Relaxed structures: Fm-3m NaF(100) on I4/mmm Rb2HgO2(001)

8 cells of NaF(100) on 5 of Rb2HgO2(001), with [010] along [2-10]; the film is strained by +0.5% and +0.5% in the plane and +0.1% along its normal. The learned potential PET-MAD placed the film on the substrate, for up to three pairs of terminations. DFT then relaxed up to 6 Å on each side of the interface, with the rest of the substrate held and the rest of the film rigid, and the same atoms of each slab alone.

The interface (64 F, 15 Hg, 64 Na, 30 O and 30 Rb atoms), relaxed in r2SCAN+rVV10:
203
Lattice="4.0872 8.1744 0 -8.1744 4.0872 0 0 0 51.2" pbc="T T F"
Rb -2.037 2.052 6.64
Rb -6.124 6.139 6.64
Rb -2.037 6.139 6.64
Rb 2.05 6.139 6.64
Rb -2.037 10.226 6.64
O -8.166 4.098 7.141
O -4.078 4.098 7.141
O 0.009 4.098 7.141
O -4.079 8.185 7.141
O 0.009 8.185 7.141
Hg 0.004 0.006 9.111
Hg -4.083 4.093 9.111
Hg 0.004 4.093 9.111
Hg -4.083 8.18 9.111
Hg 0.004 8.18 9.111
O 0 0 11.079
O -4.087 4.087 11.079
O 0 4.087 11.079
O -4.087 8.174 11.079
O 0 8.174 11.079
Rb -2.044 2.044 11.482
Rb -6.131 6.131 11.482
Rb -2.044 6.131 11.482
Rb 2.044 6.131 11.482
Rb -2.044 10.218 11.482
Rb 0 0 13.84
Rb -4.087 4.087 13.84
Rb 0 4.087 13.84
Rb -4.087 8.174 13.84
Rb 0 8.174 13.84
O -2.044 2.044 14.243
O -6.131 6.131 14.243
O -2.044 6.131 14.243
O 2.044 6.131 14.243
O -2.044 10.218 14.243
Hg -2.044 2.044 16.227
Hg -6.131 6.131 16.227
Hg -2.044 6.131 16.227
Hg 2.044 6.131 16.227
Hg -2.044 10.218 16.227
O -2.044 2.044 18.211
O -6.131 6.131 18.211
O -2.044 6.131 18.211
O 2.044 6.131 18.211
O -2.044 10.218 18.211
Rb 0 0 18.613
Rb -4.087 4.087 18.613
Rb 0 4.087 18.613
Rb -4.087 8.174 18.613
Rb 0 8.174 18.613
Rb -2.044 2.044 20.972
Rb -6.131 6.131 20.972
Rb -2.044 6.131 20.972
Rb 2.044 6.131 20.972
Rb -2.044 10.218 20.972
O 0.001 4.088 21.338
O -0.002 0.005 21.402
O -4.085 4.091 21.387
O -4.09 8.172 21.441
O 0.005 8.173 21.418
Hg 0.006 4.081 23.305
Hg -4.103 4.106 23.354
Hg -4.077 8.152 23.41
Hg 0.007 8.192 23.385
Hg 4.054 8.161 23.37
O -4.122 4.108 25.322
O 0.006 4.077 25.265
O 4.039 8.14 25.339
O -4.06 8.149 25.384
O -0.004 8.21 25.357
Rb -2.063 10.229 25.584
Rb -2.092 2.082 25.723
Rb -6.166 6.082 25.736
Rb -2.004 6.144 25.7
Rb 2.049 6.096 25.722
Na -3.356 8.129 28.284
Na -0.182 9.036 28.335
Na -5.214 4.013 28.418
F -2.22 10.159 28.384
Na -4.241 11.269 28.38
F -3.196 2.914 28.489
F -7.257 5.112 28.507
F -4.303 6.076 28.476
F -1.297 7.027 28.456
F 1.872 8.102 28.48
F -5.365 9.22 28.472
Na -1.137 1.958 28.644
F -0.217 4.024 28.633
Na -2.274 4.973 28.605
Na 0.75 6.075 28.598
Na -6.332 7.177 28.626
F -3.284 8.124 30.734
F -0.2 9.105 30.739
Na -2.233 10.145 30.711
F -4.263 11.201 30.748
Na -3.266 2.958 30.794
F -5.277 4.013 30.755
Na -7.304 5.04 30.805
F -2.259 5.03 30.83
Na -4.284 6.079 30.784
F 0.806 6.08 30.826
F -6.318 7.116 30.842
Na -1.26 7.101 30.772
Na 1.851 8.105 30.786
Na -5.291 9.175 30.781
F -1.196 1.966 30.851
Na -0.203 4.03 30.874
Na -1.213 1.972 33.106
F -3.262 2.99 33.084
Na -5.296 4.018 33.07
F -0.197 4.027 33.116
F -7.334 5.045 33.088
Na -2.249 5.044 33.097
F -4.283 6.071 33.081
Na 0.821 6.076 33.096
Na -6.319 7.098 33.102
F -1.229 7.092 33.076
Na -3.265 8.119 33.062
F 1.85 8.11 33.082
F -5.302 9.147 33.079
Na -0.201 9.126 33.064
F -2.236 10.155 33.053
Na -4.274 11.182 33.068
F -1.217 1.982 35.372
Na -3.26 3.003 35.372
F -5.304 4.025 35.372
Na -0.195 4.025 35.372
Na -7.348 5.047 35.372
F -2.239 5.047 35.372
Na -4.282 6.069 35.372
F 0.827 6.069 35.372
F -6.326 7.091 35.372
Na -1.217 7.091 35.372
F -3.261 8.113 35.372
Na 1.848 8.113 35.372
Na -5.304 9.134 35.372
F -0.195 9.134 35.372
Na -2.239 10.156 35.372
F -4.282 11.178 35.372
Na -1.217 1.982 37.646
F -3.26 3.003 37.646
Na -5.304 4.025 37.646
F -0.195 4.025 37.646
F -7.348 5.047 37.646
Na -2.239 5.047 37.646
F -4.282 6.069 37.646
Na 0.827 6.069 37.646
Na -6.326 7.091 37.646
F -1.217 7.091 37.646
Na -3.261 8.113 37.646
F 1.848 8.113 37.646
F -5.304 9.134 37.646
Na -0.195 9.134 37.646
F -2.239 10.156 37.646
Na -4.282 11.178 37.646
F -1.217 1.982 39.921
Na -3.26 3.003 39.921
F -5.304 4.025 39.921
Na -0.195 4.025 39.921
Na -7.348 5.047 39.921
F -2.239 5.047 39.921
Na -4.282 6.069 39.921
F 0.827 6.069 39.921
F -6.326 7.091 39.921
Na -1.217 7.091 39.921
F -3.261 8.113 39.921
Na 1.848 8.113 39.921
Na -5.304 9.134 39.921
F -0.195 9.134 39.921
Na -2.239 10.156 39.921
F -4.282 11.178 39.921
Na -1.211 1.985 42.211
F -3.254 3.008 42.206
Na -5.298 4.029 42.211
F -0.188 4.03 42.206
F -7.341 5.051 42.206
Na -2.232 5.051 42.211
F -4.276 6.073 42.206
Na 0.833 6.072 42.211
Na -6.32 7.094 42.211
F -1.21 7.095 42.206
Na -3.254 8.116 42.211
F 1.855 8.117 42.206
F -5.297 9.139 42.206
Na -0.189 9.138 42.211
F -2.232 10.16 42.206
Na -4.276 11.181 42.211
F -1.215 1.982 44.517
Na -3.26 3.002 44.482
F -5.302 4.025 44.517
Na -0.194 4.024 44.482
Na -7.347 5.046 44.482
F -2.237 5.047 44.517
Na -4.281 6.067 44.482
F 0.828 6.069 44.517
F -6.324 7.091 44.517
Na -1.216 7.089 44.482
F -3.259 8.113 44.517
Na 1.849 8.111 44.482
Na -5.303 9.133 44.482
F -0.193 9.134 44.517
Na -2.238 10.155 44.482
F -4.281 11.178 44.517

The strained slab of Fm-3m NaF(100) alone (64 F and 64 Na atoms), relaxed in r2SCAN+rVV10:
128
Lattice="4.0872 8.1744 0 -8.1744 4.0872 0 0 0 30.24" pbc="T T F"
Na -1.217 1.982 7.139
F -3.261 3.003 7.122
Na -5.305 4.024 7.139
F -0.195 4.024 7.12
F -7.348 5.046 7.121
Na -2.239 5.046 7.137
F -4.283 6.068 7.121
Na 0.826 6.069 7.138
Na -6.325 7.091 7.136
F -1.218 7.09 7.121
Na -3.262 8.111 7.138
F 1.847 8.113 7.122
F -5.304 9.134 7.121
Na -0.197 9.134 7.138
F -2.239 10.155 7.122
Na -4.283 11.177 7.138
F -1.218 1.981 9.419
Na -3.263 3.002 9.415
F -5.306 4.024 9.419
Na -0.198 4.021 9.413
Na -7.349 5.046 9.415
F -2.24 5.046 9.418
Na -4.284 6.067 9.416
F 0.824 6.068 9.418
F -6.327 7.09 9.418
Na -1.218 7.088 9.415
F -3.262 8.111 9.418
Na 1.845 8.112 9.415
Na -5.306 9.134 9.415
F -0.197 9.134 9.419
Na -2.241 10.154 9.415
F -4.284 11.178 9.419
Na -1.219 1.98 11.705
F -3.263 3.003 11.704
Na -5.307 4.025 11.705
F -0.197 4.024 11.704
F -7.349 5.047 11.705
Na -2.241 5.046 11.705
F -4.284 6.068 11.705
Na 0.825 6.068 11.705
Na -6.327 7.09 11.705
F -1.219 7.09 11.704
Na -3.262 8.111 11.705
F 1.846 8.112 11.704
F -5.306 9.134 11.705
Na -0.198 9.133 11.705
F -2.241 10.156 11.705
Na -4.285 11.177 11.705
F -1.218 1.982 13.991
Na -3.262 3.003 13.991
F -5.305 4.025 13.991
Na -0.196 4.025 13.991
Na -7.349 5.047 13.991
F -2.24 5.047 13.991
Na -4.284 6.069 13.991
F 0.825 6.069 13.991
F -6.327 7.09 13.991
Na -1.218 7.09 13.991
F -3.262 8.112 13.991
Na 1.847 8.112 13.991
Na -5.305 9.134 13.991
F -0.196 9.134 13.991
Na -2.24 10.156 13.991
F -4.284 11.178 13.991
Na -1.218 1.982 16.265
F -3.262 3.003 16.265
Na -5.305 4.025 16.265
F -0.196 4.025 16.265
F -7.349 5.047 16.265
Na -2.24 5.047 16.265
F -4.284 6.069 16.265
Na 0.825 6.069 16.265
Na -6.327 7.09 16.265
F -1.218 7.09 16.265
Na -3.262 8.112 16.265
F 1.847 8.112 16.265
F -5.305 9.134 16.265
Na -0.196 9.134 16.265
F -2.24 10.156 16.265
Na -4.284 11.178 16.265
F -1.218 1.982 18.539
Na -3.262 3.003 18.539
F -5.305 4.025 18.539
Na -0.196 4.025 18.539
Na -7.349 5.047 18.539
F -2.24 5.047 18.539
Na -4.284 6.069 18.539
F 0.825 6.069 18.539
F -6.327 7.09 18.539
Na -1.218 7.09 18.539
F -3.262 8.112 18.539
Na 1.847 8.112 18.539
Na -5.305 9.134 18.539
F -0.196 9.134 18.539
Na -2.24 10.156 18.539
F -4.284 11.178 18.539
Na -1.212 1.985 20.83
F -3.255 3.008 20.825
Na -5.299 4.029 20.83
F -0.19 4.029 20.825
F -7.342 5.051 20.825
Na -2.234 5.051 20.83
F -4.277 6.073 20.825
Na 0.832 6.072 20.83
Na -6.321 7.094 20.83
F -1.211 7.095 20.825
Na -3.256 8.116 20.83
F 1.854 8.117 20.825
F -5.299 9.138 20.825
Na -0.19 9.138 20.83
F -2.233 10.16 20.825
Na -4.277 11.181 20.83
F -1.216 1.982 23.136
Na -3.261 3.002 23.101
F -5.304 4.025 23.136
Na -0.195 4.024 23.101
Na -7.348 5.045 23.101
F -2.238 5.047 23.136
Na -4.283 6.067 23.101
F 0.827 6.069 23.136
F -6.325 7.09 23.136
Na -1.217 7.089 23.101
F -3.26 8.112 23.136
Na 1.848 8.111 23.101
Na -5.304 9.133 23.101
F -0.195 9.134 23.136
Na -2.239 10.155 23.101
F -4.282 11.178 23.136
